Relaxed surfaces of CoAl2 (Fm-3m)

Miller indices refer to the conventional cell with roughly a = 5.6 Å. A slab's termination, or an adsorbate's site, needn't be the most stable one. Unless it was free, the lattice is the bulk crystal's, which may come from another functional.

A (111) slab (6 Al and 3 Co atoms), relaxed in r2SCAN:
9
Lattice="3.9694 0 0 -1.9847 3.4376 0 0 0 22.1225" pbc="T T F"
Al 1.985 1.146 7.227
Co 0 0 7.841
Al 0 2.292 8.645
Al 0 0 10.233
Co 0 2.292 11.061
Al 1.985 1.146 11.89
Al 0 2.292 13.478
Co 1.985 1.146 14.281
Al 0 0 14.895

A (111) slab with O added as an adsorbate (18 Al, 9 Co and 1 O atoms), relaxed in r2SCAN with the first 15 atoms held:
28
Lattice="0 6.8752 0 -5.9541 3.4376 0 0 0 22.1225" pbc="T T F"
Al -1.985 1.146 5.977
Al -3.969 4.583 5.977
Al 0 4.583 5.977
Co 0 0 6.591
Co -1.985 3.438 6.591
Co -3.969 6.875 6.591
Al -3.969 2.292 7.395
Al 0 2.292 7.395
Al -1.985 5.729 7.395
Al 0 0 8.983
Al -1.985 3.438 8.983
Al -3.969 6.875 8.983
Co -3.969 2.292 9.811
Co 0 2.292 9.811
Co -1.985 5.729 9.811
Al -3.957 4.574 10.673
Al 0 4.6 10.664
Al -1.997 8.012 10.673
Al 0 2.253 12.117
Al -1.954 5.698 12.234
Al -4 9.135 12.234
Co -3.805 4.491 13.126
Co 0 4.686 13.089
Co -2.15 7.929 13.126
Al 0 0.151 13.618
Al -1.691 3.201 14.019
Al -4.263 6.638 14.019
O 0 3.559 14.644

A (111) slab with O added as an adsorbate (18 Al, 9 Co and 1 O atoms), relaxed in r2SCAN with the first 15 atoms held:
28
Lattice="0 6.8752 0 -5.9541 3.4376 0 0 0 22.1225" pbc="T T F"
Al -1.985 1.146 5.977
Al -3.969 4.583 5.977
Al 0 4.583 5.977
Co 0 0 6.591
Co -1.985 3.438 6.591
Co -3.969 6.875 6.591
Al -3.969 2.292 7.395
Al 0 2.292 7.395
Al -1.985 5.729 7.395
Al 0 0 8.983
Al -1.985 3.438 8.983
Al -3.969 6.875 8.983
Co -3.969 2.292 9.811
Co 0 2.292 9.811
Co -1.985 5.729 9.811
Al 0 4.596 10.55
Al -3.963 4.577 10.684
Al -1.991 8.014 10.684
Al -3.915 2.287 12.224
Al 0 2.309 12.211
Al -2.04 5.725 12.224
Co 0 4.517 12.885
Co -1.915 1.135 13.13
Co -4.04 4.573 13.13
Al -2.001 3.53 13.605
Al -3.953 6.967 13.605
O 0 1.251 13.801
Al 0 6.402 13.95

A (111) slab (18 Al and 9 Co atoms), relaxed in r2SCAN with the first 15 atoms held:
27
Lattice="0 6.8752 0 -5.9541 3.4376 0 0 0 22.1225" pbc="T T F"
Al -1.985 1.146 5.977
Al -3.969 4.583 5.977
Al 0 4.583 5.977
Co 0 0 6.591
Co -1.985 3.438 6.591
Co -3.969 6.875 6.591
Al -3.969 2.292 7.395
Al 0 2.292 7.395
Al -1.985 5.729 7.395
Al 0 0 8.983
Al -1.985 3.438 8.983
Al -3.969 6.875 8.983
Co -3.969 2.292 9.811
Co 0 2.292 9.811
Co -1.985 5.729 9.811
Al -1.984 1.147 10.635
Al -3.97 4.584 10.635
Al 0 4.583 10.636
Al -3.97 2.293 12.217
Al 0 2.293 12.221
Al -1.984 5.73 12.217
Co -3.965 4.583 13.028
Co 0 4.589 13.031
Co -1.989 8.02 13.028
Al 0 0.007 13.626
Al -1.98 3.436 13.627
Al -3.974 6.873 13.627
